Relaxed structures from a DFT study of these cases:
- solid Ti(C5Me5)(C3H3N2)Cl2 (C3H3N2 has SMILES c1cn[n-]c1); molecular crystal, 4 formula units per primitive cell
- gaseous Ti(C5Me5)(C3H3N2)Cl2 (C3H3N2 has SMILES c1cn[n-]c1); 4 formula units per primitive cell

They can include metastable forms, forms that only their symmetry keeps from distorting, and reference structures, such as a clean host or a free molecule. Many lattices were held, and may come from another functional.

The crystal (TiC13H18N2Cl2), relaxed in rev-vdW-DF2 with the lattice free:
{"group": "P2_1/c", "cell": {"a": 6.761, "b": 15.993, "c": 14.633, "beta": 115.92}, "sites": [["C", "4e", 0.0005, 0.685, 0.3136], ["C", "4e", 0.0081, 0.5348, 0.1172], ["C", "4e", 0.0086, 0.5799, 0.2068], ["C", "4e", 0.0272, 0.2322, 0.6461], ["C", "4e", 0.0362, 0.1666, 0.2883], ["C", "4e", 0.076, 0.6102, 0.3723], ["C", "4e", 0.0764, 0.545, 0.3061], ["C", "4e", 0.0921, 0.2284, 0.3724], ["C", "4e", 0.1529, 0.0427, 0.8358], ["C", "4e", 0.1635, 0.6046, 0.4849], ["C", "4e", 0.4116, 0.6172, 0.7508], ["C", "4e", 0.454, 0.5806, 0.9054], ["C", "4e", 0.4647, 0.6493, 0.8478], ["Cl", "4e", 0.382, 0.1171, 0.1187], ["Cl", "4e", 0.4567, 0.6787, 0.134], ["H", "4e", 0.023, 0.5325, 0.8806], ["H", "4e", 0.0537, 0.0875, 0.7763], ["H", "4e", 0.0612, 0.7432, 0.6326], ["H", "4e", 0.0673, 0.2398, 0.5814], ["H", "4e", 0.0692, 0.6438, 0.5136], ["H", "4e", 0.1157, 0.0599, 0.4553], ["H", "4e", 0.126, 0.6954, 0.8806], ["H", "4e", 0.1472, 0.0611, 0.907], ["H", "4e", 0.1595, 0.1953, 0.7046], ["H", "4e", 0.1659, 0.5401, 0.5115], ["H", "4e", 0.1699, 0.542, 0.1165], ["H", "4e", 0.1758, 0.1986, 0.4475], ["H", "4e", 0.1986, 0.2212, 0.8685], ["H", "4e", 0.3253, 0.0484, 0.8475], ["H", "4e", 0.3353, 0.6275, 0.5191], ["H", "4e", 0.3996, 0.6493, 0.6832], ["H", "4e", 0.4784, 0.5781, 0.9839], ["H", "4e", 0.4956, 0.2139, 0.6277], ["N", "4e", 0.3752, 0.5345, 0.7513], ["N", "4e", 0.4019, 0.5122, 0.8461], ["Ti", "4e", 0.2925, 0.0887, 0.2507]]}

A free molecule (13 C, 2 Cl, 18 H, 2 N and 1 Ti atoms), relaxed in rev-vdW-DF2:
36
pbc="F F F"
H -3.712 -3.664 -0.272
H -2.493 -2.403 -2.408
H -3.137 -2.025 1.88
H 0.851 -1.141 -2.731
H 1.106 0.562 -3.157
H 2.48 -0.438 -2.623
H 1.723 -2.657 0.332
H -0.032 -2.604 0.6
H 0.616 -2.558 -1.054
H 1.35 2.639 -2.343
H 1.092 3.62 -0.889
H 2.691 2.904 -1.2
H 1.348 -0.554 3.185
H -0.242 0.242 3.15
H -0.069 -1.428 2.562
H 2.102 2.703 2.173
H 0.735 3.524 1.382
H 0.435 2.413 2.73
Cl -1.445 1.801 -2.201
Cl -2.048 2.14 1.173
C -3.129 -2.748 -0.265
C -2.519 -2.12 -1.36
C -2.847 -1.926 0.838
N -1.924 -0.997 -0.927
N -2.124 -0.879 0.412
C 1.408 -0.232 -2.461
C 0.781 -2.207 -0.027
C 1.603 2.728 -1.279
C 0.419 -0.444 2.599
C 1.056 2.578 1.84
C 1.159 0.166 -1.04
C 0.866 -0.716 0.042
C 1.225 1.498 -0.518
C 0.718 0.07 1.226
C 0.964 1.437 0.882
Ti -1.009 0.713 -0.253

A free molecule (13 C, 2 Cl, 18 H, 2 N and 1 Ti atoms), relaxed in rev-vdW-DF2:
36
pbc="F F F"
H 3.361 3.402 -2.106
H 2.516 3.341 0.526
H 1.488 1.865 -3.438
H 1.02 -0.912 3.363
H 1.6 0.564 2.561
H 0.005 0.552 3.338
H 2.705 -1.679 0.073
H 2.473 -0.268 -0.979
H 2.727 -0.043 0.765
H -2.141 -0.064 3.112
H -3.347 -0.521 1.895
H -2.474 -1.785 2.791
H 0.175 -2.719 -2.211
H -0.73 -1.306 -2.8
H 1.018 -1.179 -2.494
H -2.824 -2.884 -0.429
H -3.622 -1.302 -0.255
H -2.753 -1.69 -1.75
Cl -1.582 2.32 1.51
Cl -2.432 1.23 -1.646
C 2.503 2.882 -1.69
C 2.087 2.863 -0.351
C 1.561 2.106 -2.382
N 0.966 2.13 -0.266
N 0.646 1.668 -1.503
C 0.707 -0.051 2.747
C 2.24 -0.68 0.014
C -2.371 -0.791 2.322
C 0.081 -1.622 -2.127
C -2.734 -1.807 -0.659
C 0.083 -0.518 1.47
C 0.767 -0.785 0.247
C -1.303 -0.825 1.277
C -0.197 -1.222 -0.713
C -1.472 -1.27 -0.067
Ti -0.747 1.004 -0.144
